Relaxed structures from a DFT study of Cl on O's site in amorphous In-Ga-Zn oxide (In:Ga:Zn = 3:2:1)

They can include metastable forms and reference structures, such as a clean host or a free molecule. Learned potentials proposed many of the starting structures, and made any amorphous part.

A periodic cell (ClGa24In36O101Zn12, charge +1), relaxed in r2SCAN:
174
Lattice="13.0773 0 0 0 13.0773 0 0 0 13.0773" pbc="T T T"
O 10.471 0.262 0.047
In 1.559 0.606 0.045
In 3.214 10.824 0.049
In 1.005 3.863 0.297
O 2.797 5.154 0.521
O 5.364 6.756 0.513
In 10.493 9.296 0.569
O 0.875 10.444 0.576
Ga 11.753 1.161 0.882
O 12.504 8.212 0.92
In 8.659 12.769 0.879
In 8.893 5.128 0.968
O 3.185 8.946 1.06
O 2.023 2.244 1.246
O 2.742 12.4 1.31
O 7.647 11.062 1.355
O 4.961 1.388 1.452
Zn 7.627 8.319 1.513
Ga 1.214 8.765 1.54
O 0.047 0.113 1.575
In 6.778 2.537 1.563
O 5.249 4.047 1.853
O 0.131 4.565 2.028
O 10.916 10.803 2.069
O 11.351 2.316 2.247
O 10.422 5.806 2.157
Ga 2.722 5.897 2.173
In 12.353 6.45 2.17
O 8.493 3.542 2.309
O 7.766 6.49 2.267
O 1.336 7.072 2.331
In 12.893 11.265 2.336
Zn 4.379 12.771 2.273
O 6.088 9.193 2.397
In 3.641 2.745 2.457
O 9.499 8.569 2.452
O 9.062 0.6 2.645
Ga 4.323 8.688 2.588
In 5.853 5.865 2.713
Ga 9.653 2.297 2.947
Zn 1.416 0.651 2.971
O 4.085 6.907 3.005
Ga 12.645 3.309 3.177
O 0.82 9.624 3.161
Ga 6.854 10.788 3.155
O 5.934 12.407 3.282
O 2.848 4.464 3.357
Ga 10.027 9.999 3.513
O 3.292 0.871 3.561
O 6.614 2.211 3.771
In 9.469 6.782 3.774
O 0.899 2.277 3.856
O 8.597 11.026 3.999
O 3.705 9.59 4.064
O 0.664 12.193 4.136
O 11.894 6.954 4.224
Zn 9.299 12.897 4.386
Ga 6.336 0.599 4.573
O 11.724 3.8 4.636
O 6.163 5.058 4.617
Zn 12.869 8.623 4.593
Zn 2.032 10.534 4.605
O 9.338 2.223 4.742
O 11.257 9.745 4.848
In 7.744 3.704 4.86
Zn 2.46 5.127 5.004
O 6.299 10.414 5.049
O 9.193 5.262 5.188
Ga 3.442 0.406 5.319
O 8.825 8.218 5.345
Ga 4.881 9.387 5.499
O 10.86 12.893 5.483
O 5.813 7.758 5.596
Ga 12.697 12.679 5.556
Ga 1.065 2.47 5.681
O 7.742 13.033 5.664
In 11.981 5.469 5.823
O 5.102 0.822 5.924
O 1.084 9.365 5.912
O 2.97 11.816 5.863
In 10.955 2.263 5.996
Zn 7.831 10.984 5.977
O 1.074 4.242 6.059
O 12.831 1.348 6.23
O 2.641 1.795 6.255
In 5.213 5.901 6.258
O 3.134 6.332 6.271
Ga 7.414 7.984 6.484
In 10.39 8.92 6.58
Zn 2.353 8.032 6.819
O 0.313 6.598 6.861
O 8 3.245 6.988
O 3.873 9.39 7.069
O 9.359 10.739 7.147
O 12.711 11.709 7.133
O 10.82 6.891 7.208
O 11.043 3.91 7.289
In 7.923 1.088 7.392
O 4.987 4.187 7.39
In 9.381 5.248 7.355
O 7.597 6.366 7.48
In 4.16 2.079 7.635
Zn 1.575 5.298 7.56
Ga 0.53 10.106 7.558
Ga 3.524 11.306 7.561
O 10.027 1.199 7.715
In 10.752 12.274 7.69
O 7.178 9.216 7.814
O 11.929 9.239 8.027
Ga 12.516 7.418 8.263
O 6.079 1.538 8.358
Zn 6.683 3.458 8.37
O 1.247 8.439 8.434
O 5.187 11.169 8.395
O 3.692 0.091 8.58
O 1.957 10.969 8.604
O 5.284 7.052 8.704
O 7.683 12.606 8.882
Ga 5.625 12.845 9.04
Cl 0.725 1.383 9.096
O 2.327 5.773 9.132
In 5.411 9.187 9.081
In 8.366 10.555 9.139
In 10.285 2.734 9.171
Ga 6.968 6.497 9.233
In 4.31 5.124 9.259
O 3.618 3.089 9.352
O 9.596 4.816 9.469
O 10.455 11.497 9.62
O 6.457 4.742 9.746
O 9.545 8.923 9.8
O 12.382 6.715 9.95
Zn 11.283 9.724 9.936
O 8.323 2.494 10.037
In 2.145 12.636 9.999
O 11.953 3.326 10.242
In 2.068 9.16 10.174
O 10.832 0.896 10.542
O 6.882 9.884 10.509
O 5.897 0.028 10.823
O 7.829 6.716 10.814
O 4.088 8.957 10.751
O 13.033 9.505 10.804
In 7.849 0.725 10.897
In 11.294 5.171 10.904
Ga 12.435 1.685 10.974
Ga 3.272 2.595 11.045
In 8.112 4.408 11.077
In 1.778 5.581 11.086
O 4.009 5.697 11.266
Ga 8.946 8.071 11.294
O 2.17 10.966 11.351
Ga 10.495 12.327 11.403
O 1.756 3.512 11.453
O 3.028 0.773 11.564
O 0.328 12.793 11.553
O 1.834 7.644 11.766
O 8.61 12.043 11.772
In 12.707 7.659 11.913
Ga 0.131 10.957 12.002
O 4.772 2.805 12.064
O 10.585 7.721 12.165
O 11.303 10.827 12.237
O 9.831 4.672 12.269
O 13.017 5.519 12.267
In 3.968 7.564 12.32
In 6.948 10.656 12.42
In 5.1 0.705 12.572
O 12.834 2.086 12.753
In 5.034 4.729 12.874
O 8.352 8.976 12.855
O 7.171 4.283 12.98
O 7.318 1.13 13.073
O 5.135 11.585 13.06

A periodic cell (ClGa24In36O101Zn12, charge +1), relaxed in HSE06:
174
Lattice="13.0773 0 0 0 13.0773 0 0 0 13.0773" pbc="T T T"
In 1.58 0.596 0.044
O 7.307 1.133 0.007
O 10.475 0.265 0.061
In 1.008 3.863 0.289
O 2.787 5.148 0.517
O 5.346 6.724 0.487
In 10.525 9.298 0.581
O 0.866 10.438 0.582
Ga 11.769 1.161 0.879
O 12.531 8.182 0.922
In 8.656 12.798 0.878
In 8.927 5.116 0.964
O 3.191 8.953 1.048
O 2.011 2.241 1.239
O 2.784 12.381 1.24
O 7.654 11.097 1.362
O 4.959 1.39 1.455
Zn 7.657 8.331 1.529
Ga 1.223 8.767 1.548
O 0.063 0.112 1.573
In 6.775 2.542 1.554
O 5.246 4.033 1.818
O 0.109 4.564 2.007
O 10.954 10.765 2.084
O 10.424 5.827 2.173
Ga 2.744 5.907 2.158
O 7.778 6.481 2.238
In 12.362 6.454 2.195
O 11.358 2.302 2.254
O 8.517 3.511 2.257
O 1.355 7.073 2.344
In 12.915 11.268 2.331
Zn 4.359 12.786 2.286
In 3.627 2.751 2.424
O 6.093 9.209 2.371
O 9.505 8.565 2.47
In 5.867 5.854 2.628
Ga 4.334 8.694 2.571
O 9.094 0.575 2.653
Ga 9.655 2.276 2.938
Zn 1.369 0.69 2.995
O 4.124 6.908 2.973
Ga 12.621 3.329 3.178
O 0.829 9.634 3.164
Ga 6.853 10.795 3.156
O 2.884 4.478 3.344
O 5.911 12.399 3.305
Ga 10.029 9.996 3.52
O 3.257 0.881 3.551
O 6.663 2.205 3.755
In 9.445 6.778 3.782
O 0.889 2.323 3.869
O 8.597 11.017 4.002
O 3.714 9.566 4.058
O 0.634 12.208 4.139
O 11.923 6.944 4.235
Zn 9.286 12.888 4.404
O 6.178 5.044 4.534
Ga 6.335 0.609 4.567
O 11.722 3.82 4.646
Zn 12.865 8.636 4.595
Zn 2.047 10.522 4.618
O 9.355 2.233 4.732
In 7.754 3.699 4.859
O 11.235 9.717 4.864
Zn 2.331 5.111 4.961
O 6.305 10.374 5.034
O 9.164 5.269 5.196
Ga 3.432 0.423 5.311
O 8.8 8.193 5.382
Ga 4.885 9.363 5.496
O 10.84 12.874 5.508
Ga 12.671 12.67 5.566
Ga 1.045 2.461 5.696
O 5.794 7.724 5.663
O 7.722 13.033 5.674
In 11.968 5.479 5.838
O 5.085 0.876 5.888
O 1.071 9.377 5.923
O 2.981 11.829 5.855
In 10.941 2.28 6.004
Zn 7.819 10.966 5.982
O 1.046 4.227 6.086
In 5.119 5.844 6.088
O 12.801 1.348 6.218
O 3.082 6.329 6.2
O 2.626 1.797 6.263
Ga 7.395 7.962 6.54
In 10.371 8.91 6.587
Zn 2.346 8.043 6.819
O 0.298 6.588 6.885
O 7.984 3.232 6.969
O 3.852 9.401 7.037
O 12.69 11.709 7.145
O 10.817 6.888 7.202
O 9.357 10.729 7.155
O 11.026 3.915 7.283
In 7.911 1.086 7.396
O 4.973 4.241 7.366
In 9.384 5.252 7.369
In 4.144 2.08 7.639
Zn 1.579 5.309 7.562
O 7.649 6.394 7.558
Ga 0.517 10.109 7.567
Ga 3.508 11.285 7.551
O 10.012 1.197 7.719
In 10.733 12.268 7.693
O 7.155 9.255 7.813
O 11.919 9.233 8.03
O 6.07 1.549 8.33
Zn 6.654 3.485 8.327
Ga 12.503 7.422 8.271
O 1.244 8.45 8.446
O 5.129 11.16 8.455
O 3.691 0.106 8.57
O 1.947 10.98 8.599
O 5.318 7.112 8.855
O 7.65 12.602 8.874
Ga 5.609 12.852 9.036
Cl 0.745 1.37 9.105
O 2.353 5.766 9.13
In 8.367 10.555 9.14
In 10.284 2.706 9.185
In 4.341 5.165 9.246
In 5.432 9.212 9.156
O 3.662 3.116 9.347
Ga 6.991 6.503 9.286
O 9.612 4.78 9.47
O 10.431 11.501 9.619
O 6.479 4.737 9.744
O 9.535 8.932 9.82
Zn 11.277 9.732 9.946
O 12.339 6.722 9.951
In 2.161 12.632 9.996
O 8.35 2.478 10.075
O 11.96 3.296 10.224
In 2.056 9.158 10.187
O 10.86 0.88 10.544
O 6.903 9.912 10.533
O 5.872 0.1 10.805
O 4.069 8.992 10.81
O 13.031 9.497 10.827
In 7.822 0.727 10.902
In 11.316 5.136 10.883
O 7.879 6.699 10.851
Ga 12.455 1.667 10.977
Ga 3.289 2.593 11.027
In 8.137 4.398 11.078
In 1.803 5.559 11.076
O 4.015 5.679 11.262
Ga 8.971 8.073 11.318
O 2.162 10.968 11.344
Ga 10.49 12.332 11.41
O 1.776 3.504 11.453
O 3.029 0.776 11.551
O 0.343 12.797 11.57
O 1.837 7.617 11.741
O 8.605 12.075 11.779
In 12.716 7.636 11.912
Ga 0.133 10.96 12.011
O 4.765 2.792 12.075
O 13.035 5.5 12.223
O 10.611 7.762 12.186
O 11.305 10.84 12.237
O 9.852 4.697 12.261
In 3.96 7.54 12.305
In 6.985 10.658 12.442
In 5.091 0.695 12.582
O 12.838 2.089 12.751
In 5.054 4.711 12.841
O 8.375 8.991 12.87
O 7.191 4.29 12.969
O 5.162 11.577 13.003
In 3.258 10.804 13.076

A periodic cell (Ga24In36O102Zn12), relaxed in r2SCAN:
174
Lattice="13.0773 0 0 0 13.0773 0 0 0 13.0773" pbc="T T T"
In 1.582 0.628 0.002
O 7.289 1.115 0.019
In 1.07 3.921 0.293
O 5.32 6.749 0.469
O 0.886 10.462 0.547
In 10.566 9.385 0.552
Ga 11.793 1.288 0.693
In 8.723 12.778 0.829
In 8.957 5.147 0.909
O 12.573 8.205 0.931
O 2.922 4.824 1.045
O 3.182 8.935 1.067
O 2.783 12.406 1.212
O 1.912 2.211 1.331
O 7.646 11.104 1.355
O 0.006 0.175 1.472
O 4.896 1.45 1.45
Zn 7.701 8.466 1.512
In 6.802 2.471 1.623
Ga 1.251 8.775 1.571
O 5.394 4.052 1.798
O 11.344 2.434 2.076
O 0.238 4.604 2.091
O 10.456 5.845 2.133
O 7.851 6.59 2.14
O 10.94 10.891 2.051
In 12.39 6.473 2.222
In 3.617 2.953 2.308
O 8.504 3.585 2.286
In 12.94 11.346 2.289
Zn 4.267 12.889 2.343
O 1.383 7.078 2.422
O 9.538 8.665 2.441
O 6.068 9.211 2.371
In 5.942 5.939 2.485
O 9.05 0.64 2.594
Ga 2.652 5.773 2.626
Ga 4.309 8.648 2.604
Zn 1.333 0.841 2.93
Ga 9.69 2.321 2.863
O 4.157 6.848 3.115
O 0.804 9.678 3.148
Ga 6.808 10.842 3.147
Ga 12.597 3.334 3.15
O 5.858 12.455 3.292
Ga 10.031 10.108 3.506
O 3.196 1.011 3.588
In 9.481 6.867 3.743
O 6.673 2.218 3.788
O 2.939 4.324 3.851
O 0.605 2.201 4.035
O 8.573 11.104 3.989
O 3.684 9.56 4.071
O 0.694 12.268 4.097
O 11.819 7.048 4.216
O 6.288 5.139 4.406
Zn 9.259 12.996 4.395
Ga 6.282 0.635 4.594
O 11.703 3.939 4.586
Zn 12.839 8.688 4.602
Zn 2.034 10.578 4.581
O 9.426 2.269 4.67
In 7.835 3.769 4.764
O 11.208 9.786 4.867
O 6.269 10.411 5.008
Zn 1.787 3.327 5.093
O 9.241 5.348 5.181
Ga 3.302 0.497 5.332
O 10.932 13.029 5.346
O 8.74 8.232 5.367
Ga 4.879 9.353 5.503
Ga 12.756 12.764 5.537
In 4.748 5.752 5.583
O 7.691 0.001 5.68
O 5.694 7.68 5.684
In 11.845 5.55 5.83
O 4.992 0.952 5.874
In 11.087 2.31 5.905
O 1.077 9.42 5.883
O 2.931 11.878 5.853
Zn 7.79 10.967 5.977
O 2.936 6.436 6.088
O 2.488 1.814 6.411
Ga 7.316 7.921 6.512
O 12.766 1.248 6.606
In 10.324 8.934 6.589
O 0.912 3.805 6.79
O 0.253 6.605 6.784
Zn 2.383 8.113 6.763
O 7.992 3.326 6.898
O 3.869 9.475 7.072
O 9.371 10.816 7.113
O 12.682 11.686 7.058
O 10.982 3.912 7.245
O 4.913 4.331 7.213
Zn 1.741 5.434 7.263
O 10.782 6.92 7.252
In 7.925 1.173 7.398
In 9.351 5.254 7.378
Ga 0.511 10.124 7.53
Ga 3.504 11.363 7.545
O 10.005 1.235 7.63
Ga 0.959 2.139 7.576
In 4.221 2.201 7.564
O 7.69 6.469 7.635
In 10.78 12.355 7.63
O 7.134 9.33 7.714
O 11.918 9.234 8.011
Zn 6.608 3.698 8.126
Ga 12.543 7.417 8.233
O 6.102 1.664 8.337
O 1.251 8.492 8.397
O 5.138 11.258 8.432
O 3.68 0.204 8.53
O 1.925 11.052 8.577
O 7.639 12.666 8.867
O 2.391 5.937 8.966
O 5.338 7.212 9.047
Ga 5.596 12.953 9.013
In 10.381 2.705 9.132
In 5.419 9.299 9.113
In 8.376 10.62 9.091
In 4.335 5.274 9.179
O 0.95 1.414 9.288
O 3.606 3.217 9.272
Ga 7.012 6.57 9.344
O 9.674 4.789 9.476
O 10.45 11.553 9.57
O 6.476 4.771 9.692
O 9.549 8.973 9.772
O 12.514 6.665 9.931
Zn 11.292 9.782 9.894
In 2.088 12.777 9.919
O 12.166 3.373 10.013
O 8.456 2.465 10.065
In 2.065 9.231 10.145
O 11.088 0.933 10.356
O 6.926 9.931 10.486
Ga 12.736 1.726 10.714
O 5.851 0.129 10.796
In 1.644 5.604 10.808
O 13.025 9.529 10.791
In 7.804 0.758 10.9
In 11.381 5.103 10.865
O 7.949 6.702 10.891
O 4.068 9.109 10.859
Ga 3.318 2.667 10.966
In 8.187 4.383 11.025
O 3.91 5.651 11.295
Ga 9.003 8.128 11.29
O 2.146 11.044 11.313
Ga 10.564 12.45 11.309
O 1.834 3.612 11.448
O 3.028 0.858 11.519
O 0.37 12.861 11.453
O 1.831 7.629 11.679
O 8.65 12.095 11.733
In 12.745 7.676 11.915
O 4.801 2.816 12.022
Ga 0.178 11.013 11.958
O 9.935 4.616 12.246
O 10.649 7.822 12.157
O 11.352 10.963 12.22
O 13.066 5.521 12.255
In 3.933 7.55 12.254
In 6.982 10.703 12.393
In 5.064 0.711 12.587
O 12.925 2.158 12.584
In 5.095 4.717 12.82
O 8.419 9.072 12.83
O 7.238 4.351 12.897
O 10.439 0.441 12.979
In 3.26 10.799 13.047
O 5.163 11.595 12.978

A periodic cell (Ga24In36O102Zn12), relaxed in HSE06:
174
Lattice="13.0773 0 0 0 13.0773 0 0 0 13.0773" pbc="T T T"
In 1.584 0.623 -0.001
O 7.272 1.135 0.034
In 1.057 3.915 0.286
O 5.304 6.746 0.465
In 10.571 9.387 0.554
O 0.873 10.464 0.552
Ga 11.798 1.283 0.696
In 8.707 12.816 0.824
In 8.963 5.142 0.908
O 12.588 8.184 0.921
O 2.897 4.82 1.048
O 3.18 8.953 1.059
O 2.803 12.408 1.176
O 1.903 2.208 1.313
O 7.643 11.144 1.343
O 0.012 0.168 1.469
O 4.882 1.458 1.458
Zn 7.697 8.439 1.515
In 6.781 2.461 1.647
Ga 1.25 8.774 1.57
O 5.395 4.052 1.774
O 0.178 4.604 2.044
O 11.339 2.422 2.081
O 10.441 5.867 2.131
O 10.969 10.845 2.058
O 8.503 3.558 2.232
In 12.381 6.479 2.225
O 7.832 6.568 2.152
In 3.593 2.977 2.263
O 6.069 9.232 2.347
In 12.948 11.345 2.288
O 1.378 7.075 2.425
O 9.528 8.653 2.445
Zn 4.247 12.91 2.362
In 5.931 5.917 2.498
O 9.065 0.632 2.597
Ga 2.656 5.782 2.62
Ga 4.317 8.654 2.586
Zn 1.31 0.852 2.939
Ga 9.681 2.318 2.854
Ga 12.575 3.352 3.143
O 4.164 6.857 3.085
O 0.813 9.683 3.143
Ga 6.811 10.851 3.134
O 5.849 12.454 3.302
Ga 10.028 10.09 3.502
O 3.169 1 3.596
In 9.473 6.858 3.746
O 6.708 2.208 3.792
O 2.919 4.315 3.814
O 0.595 2.231 4.014
O 8.579 11.1 3.973
O 3.7 9.555 4.06
O 0.66 12.269 4.099
O 11.829 7.04 4.215
O 6.25 5.101 4.412
Zn 9.263 12.994 4.392
Ga 6.28 0.635 4.597
O 11.719 3.96 4.6
Zn 12.84 8.697 4.589
Zn 2.046 10.563 4.593
O 9.443 2.295 4.661
In 7.823 3.761 4.79
O 11.198 9.768 4.865
O 6.285 10.394 4.995
Zn 1.788 3.321 5.084
O 9.198 5.349 5.173
Ga 3.302 0.497 5.338
O 8.749 8.228 5.382
O 10.911 13.017 5.377
Ga 4.892 9.346 5.492
Ga 12.733 12.756 5.543
In 4.778 5.76 5.637
O 7.691 0.004 5.677
O 5.713 7.678 5.692
In 11.869 5.561 5.835
O 4.988 0.968 5.861
In 11.082 2.327 5.907
O 1.069 9.421 5.892
O 2.938 11.879 5.856
Zn 7.806 10.971 5.953
O 2.962 6.431 6.113
O 2.497 1.805 6.425
Ga 7.327 7.931 6.528
O 12.762 1.26 6.576
In 10.332 8.933 6.585
O 0.939 3.795 6.795
O 0.26 6.595 6.81
Zn 2.382 8.114 6.769
O 7.989 3.31 6.902
O 3.869 9.479 7.042
O 9.367 10.802 7.116
O 12.666 11.69 7.068
O 10.976 3.915 7.237
O 4.918 4.33 7.237
O 10.789 6.919 7.227
Zn 1.752 5.43 7.281
In 7.923 1.159 7.394
In 9.362 5.257 7.366
Ga 0.508 10.13 7.535
Ga 3.495 11.34 7.545
O 9.996 1.23 7.643
Ga 0.955 2.126 7.564
In 4.218 2.188 7.582
O 7.711 6.471 7.635
In 10.762 12.347 7.628
O 7.129 9.322 7.742
O 11.917 9.232 8.011
Zn 6.608 3.674 8.143
Ga 12.543 7.425 8.239
O 6.104 1.651 8.317
O 1.253 8.502 8.41
O 3.687 0.202 8.537
O 5.1 11.237 8.48
O 1.917 11.061 8.575
O 7.616 12.657 8.863
O 2.403 5.907 8.991
Ga 5.59 12.94 9.02
In 10.37 2.693 9.134
O 5.353 7.211 9.051
In 5.435 9.293 9.149
In 8.372 10.619 9.091
In 4.351 5.271 9.191
O 0.944 1.399 9.277
O 3.652 3.209 9.295
Ga 7.025 6.567 9.335
O 9.683 4.775 9.459
O 10.431 11.563 9.564
O 6.496 4.776 9.693
O 9.543 8.995 9.788
O 12.465 6.688 9.931
Zn 11.289 9.796 9.901
In 2.096 12.778 9.921
O 12.148 3.35 10.006
O 8.47 2.47 10.099
In 2.055 9.226 10.158
O 11.088 0.924 10.367
O 6.93 9.957 10.5
Ga 12.733 1.71 10.708
O 5.837 0.196 10.789
In 11.397 5.087 10.84
In 1.683 5.596 10.834
O 13.027 9.525 10.806
In 7.784 0.776 10.903
O 7.97 6.719 10.869
O 4.057 9.079 10.85
Ga 3.33 2.667 10.982
In 8.216 4.408 11.015
O 3.932 5.649 11.299
Ga 9.009 8.141 11.299
O 2.156 11.032 11.311
Ga 10.551 12.452 11.314
O 3.027 0.86 11.52
O 1.848 3.613 11.459
O 0.392 12.851 11.455
O 1.834 7.617 11.678
O 8.636 12.132 11.735
In 12.742 7.663 11.907
Ga 0.177 11.012 11.964
O 4.791 2.82 12.06
O 9.948 4.675 12.233
O 0.002 5.514 12.213
O 10.657 7.865 12.163
O 11.348 10.968 12.207
In 3.933 7.542 12.25
In 7 10.711 12.405
In 5.057 0.712 12.599
O 12.922 2.146 12.575
In 5.141 4.726 12.8
O 8.414 9.074 12.84
O 7.258 4.404 12.863
O 5.168 11.594 12.928
O 10.442 0.431 12.995
In 3.273 10.805 13.033

A periodic cell (Ga24In36O102Zn12), relaxed in r2SCAN:
174
Lattice="13.0773 0 0 0 13.0773 0 0 0 13.0773" pbc="T T T"
O 10.456 0.312 0.003
In 3.192 10.812 0.006
In 1.546 0.566 0.074
In 1.008 3.847 0.275
O 2.798 5.107 0.531
O 5.34 6.77 0.49
In 10.46 9.277 0.572
O 0.875 10.419 0.613
Ga 11.777 1.191 0.803
In 8.646 12.787 0.815
In 8.852 5.146 0.876
O 12.481 8.188 0.912
O 3.164 8.936 1.04
O 1.978 2.225 1.28
O 7.616 11.097 1.307
O 2.732 12.359 1.312
O 4.936 1.349 1.435
Zn 7.559 8.314 1.459
O 0.011 0.145 1.615
In 6.785 2.415 1.647
Ga 1.186 8.754 1.552
O 5.289 4.011 1.81
O 0.148 4.531 2.03
O 11.313 2.361 2.146
O 10.385 5.836 2.071
In 12.337 6.412 2.149
O 10.894 10.815 2.069
O 8.434 3.592 2.236
Ga 2.705 5.873 2.175
O 7.731 6.505 2.222
O 1.318 7.049 2.314
Zn 4.339 12.753 2.286
In 3.652 2.738 2.42
O 9.447 8.601 2.429
O 6.054 9.223 2.365
In 12.862 11.286 2.369
O 8.783 0.77 2.54
Ga 4.298 8.68 2.567
In 5.839 5.836 2.699
Ga 9.633 2.372 2.876
Zn 1.37 0.651 3.016
O 4.074 6.895 2.977
Ga 6.824 10.814 3.11
Ga 12.635 3.26 3.157
O 0.765 9.606 3.165
O 5.908 12.428 3.288
O 2.85 4.431 3.353
Ga 9.994 10.019 3.502
O 3.253 0.881 3.554
In 9.435 6.796 3.712
O 6.489 2.25 3.812
O 8.573 11.094 3.932
O 0.76 2.183 3.986
O 3.669 9.593 4.037
O 11.85 6.959 4.183
O 0.667 12.164 4.177
Zn 9.245 12.978 4.252
Ga 6.301 0.617 4.599
O 11.675 3.821 4.56
O 6.126 5.089 4.62
Zn 12.809 8.627 4.592
Zn 1.988 10.537 4.597
O 9.261 2.314 4.656
O 11.015 0.225 4.802
O 11.216 9.789 4.848
In 7.69 3.731 4.873
Zn 2.45 5.035 5.024
O 6.284 10.426 5.032
O 9.184 5.28 5.119
Ga 3.386 0.39 5.306
O 8.798 8.235 5.287
Ga 4.84 9.423 5.477
Ga 12.558 12.683 5.515
O 7.763 0.015 5.628
O 5.764 7.797 5.565
Ga 0.978 2.396 5.814
In 11.93 5.471 5.777
O 2.981 11.783 5.844
O 5.046 0.783 5.925
In 10.927 2.246 5.867
O 1.051 9.352 5.898
Zn 7.834 11.053 5.89
O 1.035 4.193 6.071
O 3.092 6.319 6.235
O 2.591 1.742 6.293
In 5.191 5.931 6.297
Ga 7.395 7.953 6.408
O 12.765 1.286 6.474
In 10.325 9.004 6.598
O 0.26 6.58 6.835
Zn 2.343 8.026 6.818
O 8.048 3.195 6.974
O 3.857 9.402 7.076
O 12.614 11.724 7.093
O 11.008 3.938 7.174
O 10.762 6.943 7.182
O 9.141 10.621 7.151
O 4.95 4.13 7.327
In 9.349 5.282 7.277
O 7.465 6.22 7.268
In 8.058 1.036 7.424
Zn 1.532 5.3 7.539
Ga 0.493 10.124 7.515
In 4.175 2.051 7.607
Ga 3.51 11.343 7.568
O 10.182 1.213 7.685
O 11.926 9.237 8.005
O 7.231 8.703 8.104
Ga 12.475 7.421 8.229
O 6.114 1.507 8.296
Zn 6.682 3.457 8.297
O 5.266 11.181 8.261
O 1.232 8.433 8.417
In 11.733 13.028 8.536
O 3.662 0.048 8.59
O 5.156 7.008 8.586
O 1.898 10.992 8.562
O 7.724 12.636 8.917
Ga 6.951 6.698 9.028
In 5.355 9.195 9.045
Ga 5.645 12.841 9.006
In 10.291 2.85 9.069
O 2.326 5.725 9.1
In 8.393 10.6 9.108
In 4.326 5.091 9.236
O 3.61 3.047 9.329
O 0.405 0.879 9.419
O 9.627 4.887 9.39
O 6.479 4.831 9.597
O 10.709 11.583 9.67
O 12.377 6.723 9.928
O 9.579 9.063 9.868
Zn 11.339 9.766 9.89
O 8.358 2.534 9.979
In 1.998 12.702 9.956
O 12.042 3.378 10.073
In 2.035 9.179 10.156
O 6.828 10.004 10.437
O 10.923 0.944 10.458
O 7.824 6.798 10.642
O 4.066 8.939 10.715
O 5.89 0.069 10.784
Ga 12.589 1.772 10.831
O 13.025 9.487 10.84
In 7.845 0.781 10.871
In 8.093 4.53 10.944
In 11.316 5.16 10.869
Ga 3.246 2.584 11.025
In 1.757 5.572 11.039
O 3.986 5.667 11.249
Ga 8.941 8.093 11.262
O 2.158 10.984 11.306
O 1.711 3.491 11.399
Ga 10.553 12.342 11.435
O 2.955 0.776 11.54
O 1.819 7.625 11.737
O 8.634 12.084 11.725
O 0.229 12.711 11.769
In 12.678 7.643 11.91
O 4.727 2.794 12.064
Ga 0.083 10.906 12.074
O 9.82 4.669 12.18
O 10.546 7.689 12.166
O 13.014 5.506 12.251
In 3.936 7.545 12.294
O 11.258 10.79 12.313
In 6.936 10.687 12.365
In 5.074 0.698 12.539
O 12.841 2.115 12.668
O 7.168 4.407 12.831
In 5.055 4.724 12.846
O 8.295 8.976 12.817
O 7.278 1.147 13.024
O 5.11 11.589 13.007
